Relaxed structures: amorphous SiO2/HfO2 with an oxide layer of 75% Al and 25% Th

Each slab has the added oxide between SiO2 below and HfO2 above. Learned potentials melted, quenched and relaxed it. DFT then relaxed only its middle, for up to 12 steps.

A slab (Al6Hf24O109Si24Th2), relaxed in r2SCAN:
165
Lattice="10.5 0 0 0 10.5 0 0 0 29" pbc="T T F"
O 6.974 1.133 5.373
O 1.548 0.157 5.597
O 4.211 0.313 5.553
O 9.504 0.503 5.563
O 8.792 3.213 5.562
Si 8.408 1.641 5.961
O 10.424 8.464 6.09
Si 5.689 0.572 6.223
O 9.564 5.928 6.211
Si 2.854 0.858 6.269
O 3.076 2.492 6.344
Si 0.152 10.073 6.256
Si 8.686 4.574 6.508
O 7.142 5.053 6.489
O 6.045 9.573 6.718
Si 9.586 7.378 6.988
O 4.683 4.481 7.106
O 8.088 7.968 7.087
O 5.433 1.809 7.26
Si 4.251 2.934 7.406
O 8.391 1.663 7.596
Si 5.97 5.375 7.553
O 5.741 6.997 7.632
Si 6.633 8.383 7.63
O 2.651 0.529 7.879
O 0.504 2.255 7.934
O 0.215 10.229 7.892
O 9.149 4.119 8.002
Si 9.465 2.589 8.398
Si 1.196 0.878 8.513
O 10.138 7.206 8.521
O 3.826 2.789 8.945
O 6.43 4.784 8.989
O 6.766 9.087 9.072
O 1.606 0.514 10.031
O 9.617 2.415 9.987
O 8.282 6.154 9.996
Si 9.807 6.642 9.983
O 4.382 10.155 10.071
Si 7.197 5.036 10.369
O 0.194 5.354 10.44
Si 5.76 9.316 10.401
Si 3.67 3.293 10.466
O 2.652 4.574 10.53
Si 3.071 0.385 10.776
O 7.646 3.625 10.999
O 5.033 3.735 11.143
O 9.996 7.845 11.063
O 5.37 7.869 11.078
O 3.345 1.906 11.255
Si 8.858 2.61 11.405
Si 1.457 5.181 11.458
O 6.516 9.979 11.643
O 8.299 1.155 11.721
O 6.513 5.662 11.711
O 2.787 9.999 12.108
O 1.51 6.689 12.17
Si 5.888 7.019 12.344
Si 0.198 7.615 12.51
Si 7.443 0.241 12.722
O 0.852 1.245 12.698
O 9.457 3.228 12.739
O 1.402 4.186 12.709
Si 1.591 10.405 13.116
Th 5.728 3.714 13.196
O 0.602 9.04 13.223
O 4.699 6.37 13.258
O 7.03 7.578 13.347
O 9.61 6.894 13.503
O 6.458 1.218 13.624
Al 0.193 2.498 13.746
O 8.349 9.887 13.73
O 3.812 3.679 14.003
Al 2.285 4.473 14.218
Si 8.155 6.825 14.289
O 7.567 5.301 14.514
O 2.03 0.115 14.659
Si 4.004 6.847 14.703
O 3.931 8.464 14.693
O 2.588 6.078 14.846
O 10.04 1.428 15.025
O 0.922 3.664 15.043
Al 6.436 1.29 15.403
O 6.27 3.079 15.386
Th 9.807 9.892 15.444
O 8.453 7.471 15.751
O 5.018 6.427 15.888
Al 7.256 4.376 16.003
Hf 3.242 9.774 15.972
O 4.948 0.691 16.175
O 7.801 0.637 16.336
Al 10.426 3.999 16.407
O 1.525 8.635 16.363
O 8.728 3.573 16.499
O 10.483 5.582 17.266
O 6.89 5.392 17.421
O 3.748 8.572 17.621
O 10.361 0.471 17.728
O 3.36 3.258 17.703
Hf 1.435 7.126 17.689
O 2.821 0.651 17.785
Hf 8.668 1.788 17.767
O 0.197 2.894 17.79
Hf 5 6.843 17.84
O 6.726 8.088 17.824
O 10.002 8.203 17.797
Hf 4.68 1.819 17.943
O 6.654 2.569 17.928
O 3.115 6.033 17.87
Hf 8.42 6.94 17.876
Al 1.32 1.503 18.484
O 8.277 0.145 19.114
O 5.045 0.182 19.166
Hf 6.773 4.139 19.242
Hf 10.335 4.322 19.341
Hf 3.217 4.439 19.27
O 5.128 5.392 19.299
O 8.583 5.422 19.285
Hf 6.656 9.408 19.344
Hf 3.195 9.602 19.31
Hf 10.124 9.569 19.281
O 1.396 5.446 19.542
O 1.568 8.162 19.474
O 8.598 2.868 19.639
O 1.365 0.149 19.709
O 8.435 8.123 19.745
O 1.567 2.823 19.762
O 4.943 2.91 19.765
O 4.95 8.139 19.778
O 3.234 4.007 21.385
O 6.745 4.005 21.388
O 10.242 4.007 21.388
O 3.238 9.255 21.38
O 6.746 9.255 21.382
O 10.241 9.256 21.381
O 3.236 1.478 21.58
O 6.742 1.477 21.577
O 10.239 1.479 21.583
O 3.24 6.727 21.581
O 6.738 6.725 21.577
O 10.237 6.726 21.581
Hf 1.488 2.594 21.872
Hf 4.989 2.592 21.864
Hf 8.491 2.596 21.87
Hf 1.488 7.841 21.863
Hf 4.99 7.842 21.865
Hf 8.489 7.843 21.863
Hf 3.238 0.003 22.967
Hf 6.741 0.007 22.967
Hf 10.238 0.003 22.968
Hf 3.237 5.255 22.972
Hf 6.739 5.258 22.971
Hf 10.238 5.256 22.974
O 1.49 3.96 23.348
O 4.986 3.961 23.336
O 8.494 3.961 23.346
O 1.491 9.206 23.337
O 4.99 9.21 23.336
O 8.492 9.21 23.338
O 1.488 1.149 23.398
O 4.989 1.151 23.39
O 8.488 1.153 23.397
O 1.487 6.403 23.395
O 4.99 6.403 23.398
O 8.485 6.404 23.395

A slab (Al6Hf24O109Si24Th2), relaxed in r2SCAN:
165
Lattice="10.5 0 0 0 10.5 0 0 0 29" pbc="T T F"
O 3.003 5.303 5.342
O 2.218 7.992 5.375
O 0.328 6.162 5.575
O 0.389 10.054 5.612
O 3.007 0.001 5.905
O 3.948 2.685 5.895
Si 1.937 6.441 5.88
O 8.006 0.011 6.033
O 5.602 4.932 6.122
O 9.13 8.247 6.101
Si 1.809 9.397 6.137
Si 4.059 4.326 6.188
O 8.254 5.712 6.339
Si 9.46 9.825 6.396
Si 9.542 6.713 6.453
Si 3.913 1.186 6.614
O 5.473 0.71 6.77
Si 6.841 5.403 7.119
Si 6.946 0.243 7.276
O 2.064 6.485 7.505
O 3.537 4.511 7.668
O 1.465 8.93 7.7
O 6.519 6.773 7.943
O 9.767 10.467 7.886
O 10.076 6.903 7.979
O 3.166 1.264 8.06
O 6.835 9.361 8.146
O 7.665 1.368 8.227
O 7.048 4.171 8.174
Si 1.074 7.456 8.34
Si 9.141 1.09 8.902
Si 6.793 7.977 9.001
O 10.055 2.446 9.138
O 1.339 4.359 9.218
Si 2.987 4.427 9.19
Si 3.251 1.437 9.67
Si 7.636 4.13 9.711
O 9.162 4.749 9.758
O 3.59 3.042 9.875
Si 10.485 3.792 9.893
O 1.322 7.42 9.901
O 3.41 5.774 10.001
O 5.551 8.338 9.991
O 4.208 0.197 10.115
O 7.974 7.564 10.065
O 8.961 0.216 10.195
O 1.898 1.222 10.577
O 7.808 2.746 10.633
O 6.455 4.62 10.785
Si 2.56 6.913 10.834
Si 4.591 9.292 10.869
O 3.366 8.29 11.206
O 0.37 3.28 11.402
Si 8.47 7.607 11.619
Si 9.153 10.428 11.732
Si 1.032 1.821 11.808
Si 6.708 3.282 11.778
O 9.464 8.86 11.865
O 5.726 1.962 11.98
O 1.927 6.213 12.105
O 9.28 6.324 12.19
O 10.397 0.771 12.285
O 5.277 9.848 12.255
O 7.782 0.31 12.451
Si 6.226 0.575 12.713
O 7.256 7.825 12.697
O 1.753 2.204 13.204
O 6.987 3.744 13.279
Si 9.621 6.003 13.758
Al 2.1 6.378 13.797
O 9.932 4.442 13.906
Al 0.925 3.587 13.958
O 3.614 7.049 14.209
O 6.216 0.791 14.315
O 0.406 6.903 14.321
Si 7.514 7.916 14.306
O 2.15 4.752 14.473
O 8.315 6.491 14.682
O 8.575 9.097 14.814
O 2.354 9.389 14.946
O 6.166 8.354 15.107
Th 6.182 2.98 15.21
O 3.844 2.72 15.28
Hf 4.107 8.422 15.425
O 8.363 1.772 15.494
Hf 2.584 0.824 15.624
O 0.996 2.852 15.631
O 0.608 0.404 15.844
O 4.423 0.001 15.908
Al 2.578 3.781 15.883
Hf 7.407 10.434 15.99
Al 10.037 1.769 16.094
Th 0.258 8.627 16.2
O 6.422 4.656 16.811
O 4.013 7.373 17.096
O 9.05 10.241 17.109
O 6.202 1.762 17.26
O 1.565 7.078 17.269
O 2.791 4.645 17.395
O 2.928 1.739 17.503
O 9.293 7.422 17.494
O 2.717 9.673 17.634
O 6.377 9.731 17.61
O 9.843 2.076 17.777
O 10.057 4.877 17.78
Hf 8.158 5.74 17.791
Hf 4.788 5.697 17.858
Hf 4.51 0.146 17.967
O 6.437 6.878 18
Al 1.176 5.561 18.179
Hf 2.704 8.077 18.843
O 0.452 9.12 18.81
Hf 9.718 0.236 18.938
O 4.769 3.907 18.968
O 7.949 4.043 19.017
Hf 6.456 2.667 19.061
Hf 2.967 2.926 19.093
Hf 9.946 3.324 19.246
Hf 6.574 8.461 19.195
O 1.322 4.091 19.336
Al 9.732 7.828 19.331
O 4.592 9.131 19.317
O 4.163 6.519 19.525
O 8.403 9.217 19.492
O 8.08 1.45 19.63
O 4.603 1.466 19.576
O 0.932 6.718 19.586
O 8.288 6.654 19.642
O 0.825 1.455 19.655
O 2.793 2.637 21.24
O 6.29 2.638 21.236
O 9.791 2.639 21.237
O 2.793 7.884 21.223
O 6.297 7.888 21.222
O 9.8 7.885 21.221
O 2.795 0.11 21.427
O 6.293 0.111 21.431
O 9.796 0.111 21.425
O 2.796 5.355 21.423
O 6.295 5.358 21.415
O 9.795 5.357 21.421
Hf 1.045 1.226 21.719
Hf 4.544 1.227 21.723
Hf 8.045 1.227 21.72
Hf 1.046 6.472 21.703
Hf 4.545 6.474 21.702
Hf 8.045 6.475 21.701
Hf 2.795 3.89 22.821
Hf 6.294 3.893 22.817
Hf 9.793 3.891 22.819
Hf 2.794 9.133 22.811
Hf 6.295 9.136 22.813
Hf 9.797 9.134 22.809
O 1.04 2.592 23.194
O 4.546 2.595 23.197
O 8.043 2.597 23.192
O 1.045 5.035 23.237
O 4.546 5.039 23.237
O 8.042 5.041 23.235
O 1.045 7.836 23.179
O 4.548 7.842 23.174
O 8.047 7.842 23.174
O 1.045 10.279 23.241
O 4.541 10.282 23.246
O 8.048 10.283 23.241

A slab (Al6Hf24O109Si24Th2), relaxed in r2SCAN:
165
Lattice="10.5 0 0 0 10.5 0 0 0 29" pbc="T T F"
O 2.867 2.865 5.52
O 5.545 3.432 5.487
O 0.218 3.483 5.482
O 0.972 0.906 5.618
O 7.656 1.917 5.556
O 0.403 8.743 5.675
O 8.999 10.304 5.675
O 10.279 6.094 5.793
O 8.203 4.44 5.891
Si 1.363 2.436 6.009
Si 7.058 3.302 6.103
Si 9.795 4.607 6.242
O 2.228 7.192 6.205
Si 0.024 10.211 6.197
Si 7.805 0.562 6.42
Si 4.264 2.882 6.366
Si 0.621 7.326 6.415
O 6.435 10.212 6.416
O 4.045 9.175 6.665
O 4.459 1.349 6.895
Si 3.308 7.849 7.214
Si 5.028 10.358 7.198
O 4.31 6.599 7.504
O 1.403 2.57 7.63
O 4.238 3.925 7.623
O 6.815 3.069 7.674
O 0.079 10.281 7.834
O 10.083 4.404 7.854
O 8.265 0.832 7.965
O 2.075 5.135 8.035
O 0.199 7.421 8
Si 3.682 5.298 8.257
Si 1.043 3.939 8.43
O 2.537 8.238 8.602
O 5.268 10.115 8.777
Si 9.358 0.05 8.886
Si 6.481 2.708 9.33
Si 1.143 7.752 9.308
O 10.097 1.217 9.8
O 4.899 2.363 9.789
O 4.155 5.467 9.813
O 8.771 9.328 9.77
O 2.302 1.605 9.948
O 0.775 3.636 10.046
O 4.734 8.015 9.996
O 7.302 1.546 10.095
O 6.927 4.056 10.072
O 1.156 6.463 10.281
O 0.646 8.977 10.317
Si 5.162 9.528 10.261
Si 0.837 1.958 10.49
Si 3.777 1.591 10.704
Si 4.946 6.603 10.716
O 6.55 6.386 10.849
O 4.04 10.496 10.899
O 9.099 5.275 10.99
Si 7.508 5.107 11.13
Al 0.317 5.186 11.103
Si 9.728 9.113 11.117
O 6.421 9.602 11.244
Al 7.405 0.482 11.436
O 9.139 10.412 11.948
O 0.643 1.808 12.087
O 3.449 2.045 12.211
O 4.287 6.793 12.171
O 9.681 7.897 12.172
O 1.069 4.749 12.611
O 7.235 4.736 12.716
O 2.261 9.379 12.834
O 7.321 1.385 12.932
Hf 2.209 0.786 13.298
Hf 9.431 1.482 13.407
Hf 3.005 7.658 13.379
O 9.265 3.406 13.74
Si 9.963 7.477 13.722
Si 8.343 4.707 13.923
O 1.053 6.95 13.903
Si 1.544 5.273 14.041
O 9.189 6.1 13.974
O 3.124 5.582 14.265
O 0.391 0.611 14.443
Al 6.753 1.266 14.6
O 9.632 8.6 14.783
O 3.091 1.085 14.901
O 3.756 8.268 15
O 8.415 0.824 15.11
O 5.706 2.599 15.069
O 5.611 0.127 15.265
O 7.555 4.774 15.314
O 1.048 4.6 15.41
Th 5.296 4.798 15.51
O 6.289 7.116 15.721
Al 4.363 1.616 15.925
Hf 5.319 8.803 16.018
Hf 9.877 10.184 16.104
O 3.711 3.293 16.448
Hf 2.176 4.402 17.046
Th 8.038 6.593 17.16
O 0.899 0.228 17.268
O 9.616 8.479 17.422
O 6.885 9.34 17.438
O 3.918 0.761 17.496
O 3.869 5.685 17.483
O 6.34 4.817 17.553
O 9.418 5.078 17.593
O 8.878 0.739 17.691
O 4.401 8.343 17.729
O 6.391 1.59 17.758
Si 7.37 0.322 18.066
Al 2.475 10.406 18.165
O 1.108 3.336 18.274
Al 3.045 7.166 18.321
O 1.586 6.008 18.367
O 2.01 8.651 18.528
Hf 0.114 1.496 19.11
Hf 5.257 5.232 19.113
O 6.646 6.89 19.076
Hf 5.015 1.427 19.195
Hf 10.476 4.904 19.196
Hf 0.078 8.509 19.173
Hf 5.684 8.659 19.321
O 1.911 0.943 19.424
O 4.487 3.353 19.611
O 6.781 10.468 19.572
O 9.63 6.798 19.697
O 9.544 3.19 19.781
O 4.102 6.874 19.759
O 4.208 10.139 19.762
O 9.757 10.203 19.78
O 0.209 1.533 21.387
O 5.458 1.532 21.385
O 0.21 5.033 21.388
O 5.46 5.034 21.387
O 0.21 8.532 21.386
O 5.46 8.532 21.387
O 2.931 1.53 21.581
O 8.182 1.53 21.581
O 2.931 5.029 21.582
O 8.182 5.029 21.582
O 2.932 8.528 21.582
O 8.181 8.529 21.582
Hf 4.045 3.279 21.87
Hf 9.297 3.279 21.87
Hf 4.046 6.779 21.871
Hf 9.296 6.78 21.871
Hf 4.045 10.28 21.869
Hf 9.295 10.28 21.869
Hf 1.459 1.528 22.97
Hf 6.709 1.528 22.971
Hf 1.459 5.028 22.973
Hf 6.71 5.028 22.972
Hf 1.46 8.526 22.972
Hf 6.71 8.527 22.971
O 0.163 3.282 23.345
O 5.414 3.282 23.342
O 0.163 6.783 23.346
O 5.413 6.782 23.346
O 0.164 10.282 23.344
O 5.413 10.283 23.343
O 2.605 3.278 23.396
O 7.855 3.278 23.395
O 2.604 6.776 23.395
O 7.854 6.777 23.394
O 2.605 10.278 23.393
O 7.855 10.277 23.393

A slab (Al6Hf24O109Si24Th2), relaxed in r2SCAN:
165
Lattice="10.5 0 0 0 10.5 0 0 0 29" pbc="T T F"
O 1.528 5.65 5.451
O 10.086 7.745 5.55
O 7.409 8.107 5.639
O 4.692 8.739 5.592
O 2.846 0.21 5.7
O 0.362 1.265 5.726
O 2.357 2.89 5.652
O 3.949 4.829 6.076
Si 0.961 7.053 6.133
O 2.122 8.178 6.071
O 8.904 10.155 6.12
Si 1.901 1.433 6.214
Si 2.369 4.428 6.206
Si 8.849 8.543 6.272
Si 3.306 9.261 6.298
O 8.444 2.309 6.352
O 6.804 4.389 6.365
Si 5.981 8.136 6.402
Si 9.491 1.085 6.572
Si 5.364 5.053 6.846
O 5.612 6.641 6.886
Si 8.04 3.655 7.175
O 9.398 4.539 7.427
O 0.579 6.617 7.65
O 1.598 4.3 7.661
O 6.166 9.104 7.71
O 1.927 1.31 7.847
O 8.875 8.168 7.846
O 0.782 9.236 7.915
O 3.611 9.394 7.898
O 9.86 1.13 8.159
Si 0.256 5.11 8.165
O 5.057 4.369 8.277
Si 10.339 8.217 8.527
O 7.438 3.297 8.652
Si 4.966 9.235 8.789
Si 0.757 1.27 8.963
Si 6.074 3.819 9.415
O 0.261 5.14 9.741
O 5.386 10.494 9.784
O 0.94 2.543 9.92
O 4.702 8.029 9.878
O 10.197 7.65 10.012
O 0.679 0.042 10.062
O 5.426 2.562 10.193
O 6.228 5.011 10.479
Si 10.089 6.194 10.758
Si 5.597 1.149 10.906
O 8.59 5.717 10.919
O 2.744 9.25 11.105
Si 3.968 8.193 11.318
Si 1.329 9.97 11.381
Al 0.567 2.497 11.584
O 7.02 1.051 11.745
Si 7.166 5.587 11.673
O 9.387 2.201 11.779
O 4.532 1.008 12.146
O 0.363 6.284 12.123
O 3.51 6.878 12.092
O 1.567 0.943 12.226
O 6.793 7.081 12.169
O 0.399 9.124 12.336
O 4.967 8.996 12.387
Si 8.289 1.523 12.676
O 1.076 3.572 12.827
O 7.177 4.548 12.887
Al 0.165 7.633 13.151
Si 4.613 10.343 13.278
O 8.761 0.149 13.413
Th 7.277 8.769 13.476
Al 3.021 6.524 13.701
Si 2.084 0.892 13.81
O 9.151 7.641 14.024
O 3.135 10.165 13.966
O 2.881 2.242 14.143
Si 1.971 3.624 14.134
O 8.215 2.365 14.167
O 1.507 7.356 14.223
O 2.966 4.889 14.298
O 5.809 10.319 14.33
Al 7.674 4.088 14.467
O 0.804 0.622 14.714
O 8.98 5.072 15.122
O 3.813 7.325 15.092
Hf 9.498 0.997 15.317
O 6.777 7.32 15.362
O 1.25 3.538 15.597
O 6.465 4.154 15.719
O 8.921 9.769 15.808
Hf 8.73 6.791 15.866
Al 5.195 7.038 16.105
Hf 1.926 8.026 16.069
O 10.453 7.822 16.549
Th 2.637 4.305 17.135
O 10.372 1.009 17.312
O 4.835 5.715 17.309
O 1.923 9.611 17.325
O 2.234 6.668 17.395
O 4.902 8.187 17.407
O 4.558 3.034 17.522
Hf 6.295 4.176 17.639
O 8.185 5.695 17.679
O 7.868 8.312 17.726
O 7.753 0.341 17.796
O 8.134 3.185 17.753
Hf 9.557 9.541 17.756
O 0.521 4.881 17.943
O 4.298 0.071 18.072
Hf 6.213 9.529 18.219
Al 9.385 4.329 18.375
Si 2.961 9.707 18.558
O 2.422 2.679 18.838
Hf 0.922 6.524 19.133
Hf 4.515 6.849 19.139
O 9.969 7.973 19.132
Hf 0.709 1.596 19.151
Hf 7.924 1.732 19.226
Hf 4.404 1.843 19.168
O 6.185 2.819 19.349
Hf 7.966 6.957 19.277
O 3.056 8.313 19.351
O 9.772 2.884 19.484
O 6.232 5.573 19.548
O 9.672 0.194 19.649
O 2.792 5.592 19.628
O 6.18 8.119 19.633
O 2.435 0.285 19.67
O 6.149 0.372 19.743
O 9.557 5.538 19.759
O 0.917 1.456 21.332
O 4.418 1.454 21.334
O 7.92 1.457 21.333
O 0.92 6.704 21.332
O 4.419 6.705 21.329
O 7.919 6.707 21.331
O 0.923 4.178 21.528
O 4.421 4.178 21.529
O 7.921 4.18 21.527
O 0.925 9.429 21.53
O 4.421 9.428 21.529
O 7.921 9.43 21.528
Hf 2.674 0.043 21.819
Hf 6.171 0.044 21.818
Hf 9.673 0.043 21.816
Hf 2.672 5.293 21.816
Hf 6.171 5.293 21.815
Hf 9.672 5.293 21.814
Hf 0.922 2.706 22.917
Hf 4.421 2.708 22.918
Hf 7.922 2.708 22.917
Hf 0.922 7.957 22.916
Hf 4.421 7.955 22.916
Hf 7.92 7.957 22.916
O 2.669 1.415 23.288
O 6.171 1.415 23.288
O 9.672 1.411 23.289
O 2.672 3.856 23.346
O 6.172 3.855 23.343
O 9.672 3.853 23.339
O 2.673 6.664 23.286
O 6.17 6.664 23.286
O 9.67 6.661 23.286
O 2.672 9.105 23.348
O 6.171 9.104 23.344
O 9.672 9.101 23.339

A slab (Al6Hf24O109Si24Th2), relaxed in r2SCAN:
165
Lattice="10.5 0 0 0 10.5 0 0 0 29" pbc="T T F"
O 2.196 9.582 5.236
O 3.457 1.497 5.375
O 4.907 9.695 5.395
O 2.229 6.995 5.521
O 3.56 4.339 5.618
O 10.252 8.343 5.752
Si 3.481 10.419 5.806
Si 1.383 8.343 5.955
O 7.583 8.795 6.006
Si 3.714 2.834 6.305
Si 2.72 5.62 6.285
O 10.402 2.577 6.516
Si 6.082 9.27 6.471
O 9.355 0.16 6.591
O 1.267 4.969 6.606
Si 9.071 9.065 6.662
O 5.261 2.635 6.825
O 6.335 0.138 7.286
Si 0.986 3.529 7.28
O 5.471 8.047 7.335
Si 9.438 1.567 7.372
O 2.467 2.821 7.402
O 3.37 10.364 7.447
O 7.912 2.169 7.525
O 3.667 6.087 7.531
Si 6.341 1.71 7.642
O 1.453 8.596 7.561
Si 4.519 7.212 8.344
O 9.073 8.654 8.251
Si 2.511 9.425 8.465
O 0.241 3.894 8.653
O 10.253 1.353 8.766
O 9.43 6.233 8.992
O 5.535 6.205 9.145
O 3.45 8.221 9.055
O 5.922 1.911 9.177
Si 8.943 7.654 9.526
O 1.512 10.151 9.541
Si 9.683 4.762 9.602
O 8.016 4.565 9.92
O 3.944 0.15 9.982
Si 0.602 0.864 10.041
Si 6.766 5.712 10.099
Si 5.253 0.907 10.261
O 7.537 7.174 10.262
O 1.361 2.196 10.661
O 9.832 8.258 10.733
O 6.525 10.405 10.718
O 3.008 4.384 10.869
O 0.156 4.615 10.949
O 10.088 0.325 11.222
Si 1.521 3.711 11.205
O 5.819 5.025 11.274
O 5.174 1.909 11.605
Si 4.285 4.85 11.797
Si 9.648 9.4 11.862
O 5.458 8.324 11.984
Si 6.541 9.552 12.06
O 8.106 9.29 12.421
O 3.921 6.295 12.523
Si 4.158 7.874 12.84
O 2.7 8.6 12.809
O 1.624 3.648 12.861
Si 5.454 1.537 13.118
O 0.116 9.124 13.14
O 4.335 3.962 13.165
O 5.866 10.434 13.322
O 9.279 3.018 13.513
O 6.713 2.303 13.758
Si 1.46 8.655 13.892
O 4.08 1.54 14.015
Al 3.013 2.973 13.993
Al 0.365 3.276 14.079
Si 7.93 3.128 14.36
O 4.581 7.901 14.411
O 7.379 4.682 14.552
O 1.497 2.06 14.667
O 1.186 7.255 14.662
Th 4.898 5.586 15.046
O 1.919 9.752 15.04
O 3.154 4.089 15.404
O 0.519 4.408 15.428
Th 4.438 10.123 15.624
Al 1.362 0.751 15.812
Al 0.546 6.128 15.781
O 8.306 2.841 15.956
O 6.662 6.613 16.136
O 5.572 1.399 16.297
O 10.293 0.819 16.529
Hf 7.801 4.98 16.523
O 9.488 6.363 16.605
O 6.006 9.182 16.637
Al 1.978 4.076 16.729
O 4.122 6.762 16.818
O 2.67 1.084 16.943
O 5.92 4.242 16.907
O 1.631 5.817 17.198
Hf 5.939 7.594 17.726
Hf 9.45 1.948 17.798
Hf 6.056 2.396 17.782
O 0.775 3.195 17.975
O 3.409 3.626 17.996
O 3.892 8.966 18.041
O 8.17 3.661 18.14
O 8.031 8.701 18.119
Hf 2.791 7.188 18.325
O 0.835 8.258 18.255
Hf 9.459 7.345 18.376
O 7.554 1.141 18.475
Al 2.912 1.929 18.517
O 7.525 6.228 18.569
O 4.635 1.371 18.965
O 4.691 6.464 19.196
O 9.851 0.52 19.275
O 2.292 0.576 19.547
O 9.836 5.784 19.602
Hf 7.944 9.982 19.575
Hf 0.824 4.361 19.713
Hf 4.138 4.631 19.678
O 2.33 5.739 19.734
Hf 0.838 9.719 19.709
Hf 4.156 10.001 19.684
Hf 7.984 4.689 19.782
O 6.048 3.748 19.997
O 6.048 9.125 19.966
O 2.524 3.193 20.243
O 9.564 3.321 20.247
O 2.602 8.568 20.209
O 9.522 8.607 20.205
O 0.791 4.541 21.843
O 4.29 4.54 21.845
O 7.792 4.542 21.844
O 0.79 9.789 21.826
O 4.287 9.788 21.825
O 7.789 9.789 21.827
O 0.792 2.018 22.034
O 4.295 2.015 22.034
O 7.794 2.018 22.035
O 0.791 7.263 22.026
O 4.292 7.263 22.028
O 7.791 7.263 22.027
Hf 2.544 3.132 22.33
Hf 6.043 3.132 22.331
Hf 9.542 3.133 22.33
Hf 2.542 8.38 22.31
Hf 6.042 8.38 22.31
Hf 9.542 8.379 22.31
Hf 0.792 0.543 23.413
Hf 4.293 0.541 23.413
Hf 7.793 0.543 23.414
Hf 0.791 5.799 23.423
Hf 4.291 5.8 23.424
Hf 7.791 5.8 23.424
O 2.543 1.693 23.85
O 2.539 4.507 23.799
O 6.041 4.508 23.798
O 9.54 4.507 23.799
O 2.54 6.949 23.843
O 6.041 6.95 23.845
O 9.541 6.949 23.845
O 2.543 9.755 23.778
O 6.04 9.754 23.777
O 9.544 9.752 23.778
O 6.045 1.692 23.852
O 9.543 1.692 23.852

A slab (Al6Hf24O109Si24Th2), relaxed in r2SCAN:
165
Lattice="10.5 0 0 0 10.5 0 0 0 29" pbc="T T F"
O 2.8 1.732 5.341
O 3.78 4.45 5.434
O 2.109 9.531 5.574
O 5.702 6.305 5.689
O 2.849 6.98 5.766
Si 3.501 2.99 6.123
Si 4.111 5.93 6.085
O 8.087 7.658 6.159
Si 2.239 0.499 6.272
Si 1.842 8.138 6.415
O 0.204 7.961 6.471
O 4.866 2.257 6.613
O 8.111 5.045 6.562
Si 7.133 6.383 6.561
O 0.777 1.049 6.698
O 9.102 10.183 6.677
Si 9.228 8.556 6.929
O 8.94 2.442 6.986
Si 9.775 1.052 7.286
O 2.535 3.349 7.388
O 3.264 0.193 7.553
Si 8.142 3.76 7.587
O 4.159 5.885 7.709
O 6.579 3.515 7.865
O 2.259 8.384 7.984
Si 5.511 2.351 8.088
O 6.653 6.576 8.104
O 4.837 8.443 8.117
Si 3.508 9.333 8.447
O 8.918 8.432 8.519
Si 5.133 6.892 8.552
O 6.283 1.079 8.733
O 9.939 0.973 8.906
Si 2.794 3.078 8.957
O 1.952 1.689 9.142
O 8.663 4.085 9.098
O 4.367 2.756 9.156
Si 0.678 1.107 9.923
Si 8.249 8.784 9.954
O 3.56 9.746 9.98
O 4.933 6.474 10.09
O 2.295 3.931 10.241
O 7.967 10.331 10.223
Si 6.72 0.85 10.292
O 6.849 8.097 10.363
O 1.056 10.145 10.505
Si 8.723 4.784 10.562
O 7.297 2.27 10.798
O 7.388 5.633 10.792
O 10.064 5.733 10.755
Si 6.24 6.739 11.008
O 0.478 2.166 11.139
O 9.306 8.284 11.06
Al 3.875 0.307 11.319
O 5.594 0.423 11.35
Si 1.912 2.923 11.519
Si 10.286 7.136 11.551
O 1.297 7.741 11.563
O 3.045 1.795 11.734
Si 1.487 9.346 11.832
O 8.771 3.886 11.986
Si 7.454 2.852 12.29
O 5.763 6.861 12.52
O 2.957 9.691 12.572
O 6.165 3.673 12.749
O 1.562 3.83 12.798
O 0.397 9.836 12.903
O 9.874 6.837 13.12
O 7.851 1.738 13.4
Th 10.457 4.607 13.98
O 5.264 9.45 14.129
Al 5.641 4.007 14.358
Hf 5.482 7.406 14.368
Al 3.417 9.581 14.432
Al 9.109 7.684 14.499
Si 0.285 10.139 14.47
O 0.089 1.173 14.844
O 4.213 4.991 14.816
O 7.398 7.9 14.806
Th 6.971 0.391 14.921
O 6.735 5.26 14.917
O 9.456 9.328 14.914
O 5.699 2.435 15.195
O 1.59 5.31 15.189
O 3.605 7.895 15.19
O 1.617 9.557 15.204
O 3.516 0.471 15.553
O 9.33 6.324 15.585
O 9.826 3.362 15.816
Si 2.944 4.716 15.808
O 2.849 3.166 16.206
Al 10.021 1.59 16.445
Hf 7.496 6.219 16.401
O 5.691 7.188 16.464
O 8.406 0.913 16.705
Hf 4.408 1.998 16.735
Al 2.259 10.44 16.758
O 5.923 0.505 17.007
Hf 3.89 7.408 17.166
Si 9.556 3.996 17.291
O 3.231 5.505 17.318
O 7.984 4.384 17.352
O 0.729 0.64 17.463
O 0.057 5.143 17.721
O 2.802 8.988 17.669
O 3.348 0.852 18.06
O 9.894 2.642 18.116
O 4.88 3.369 18.184
Hf 7.276 0.698 18.463
O 7.143 6.43 18.465
O 0.52 7.837 18.505
O 7.933 9.184 18.515
O 4.865 8.102 18.945
O 7.269 2.465 19.179
Hf 0.658 1.645 19.332
Hf 3.494 4.306 19.276
Hf 7.044 4.369 19.312
Hf 3.717 9.849 19.321
Hf 0.072 6.135 19.384
Hf 9.914 9.11 19.419
O 2.091 2.903 19.471
Hf 6.879 7.957 19.625
O 5.567 0.047 19.815
O 9.23 0.521 19.802
O 8.87 5.056 19.933
O 5.28 5.254 19.944
O 1.945 5.623 19.898
O 1.709 10.456 19.92
O 8.963 7.615 20.177
O 0.131 4.042 21.521
O 3.631 4.042 21.517
O 7.131 4.04 21.519
O 0.13 9.292 21.517
O 3.632 9.29 21.518
O 7.131 9.291 21.518
O 0.131 1.319 21.715
O 3.632 1.317 21.713
O 7.132 1.318 21.715
O 0.133 6.57 21.711
O 3.632 6.568 21.715
O 7.133 6.567 21.715
Hf 1.88 0.206 22
Hf 5.382 0.205 22.002
Hf 8.88 0.206 22.002
Hf 1.881 5.456 22.003
Hf 5.381 5.456 22.003
Hf 8.882 5.455 22.002
Hf 0.132 2.791 23.103
Hf 3.632 2.791 23.101
Hf 7.131 2.793 23.103
Hf 0.132 8.04 23.101
Hf 3.632 8.041 23.102
Hf 7.133 8.04 23.102
O 1.881 1.645 23.525
O 5.381 1.645 23.527
O 8.882 1.647 23.527
O 1.885 4.086 23.475
O 5.378 4.086 23.476
O 8.878 4.087 23.477
O 1.88 6.895 23.527
O 5.382 6.895 23.527
O 8.884 6.895 23.527
O 1.88 9.336 23.473
O 5.381 9.335 23.475
O 8.88 9.336 23.475
